Relaxed crystal structures

FeCN2 (R-3m), relaxed in PBE:
{"group": "R-3m", "cell": {"a": 3.13, "c": 14.488}, "sites": [["Fe", "3a", 0, 0, 0], ["C", "3b", 0, 0, 0.5], ["N", "6c", 0, 0, 0.4147]]}

ScAlN2 (R-3m), relaxed in PBE:
{"group": "R-3m", "cell": {"a": 3.055, "c": 14.808}, "sites": [["Sc", "3a", 0, 0, 0], ["Al", "3b", 0, 0, 0.5], ["N", "6c", 0, 0, 0.2436]]}

MgSnN2 (R-3m), relaxed in PBE:
{"group": "R-3m", "cell": {"a": 3.198, "c": 15.64}, "sites": [["Sn", "3a", 0, 0, 0], ["Mg", "3b", 0, 0, 0.5], ["N", "6c", 0, 0, 0.2528]]}

NaVN2 (R-3m), relaxed in PBE:
{"group": "R-3m", "cell": {"a": 2.917, "c": 16.918}, "sites": [["V", "3a", 0, 0, 0], ["Na", "3b", 0, 0, 0.5], ["N", "6c", 0, 0, 0.2705]]}

CaGeN2 (R-3m), relaxed in PBE:
{"group": "R-3m", "cell": {"a": 3.149, "c": 16.147}, "sites": [["Ge", "3a", 0, 0, 0], ["Ca", "3b", 0, 0, 0.5], ["N", "6c", 0, 0, 0.2658]]}
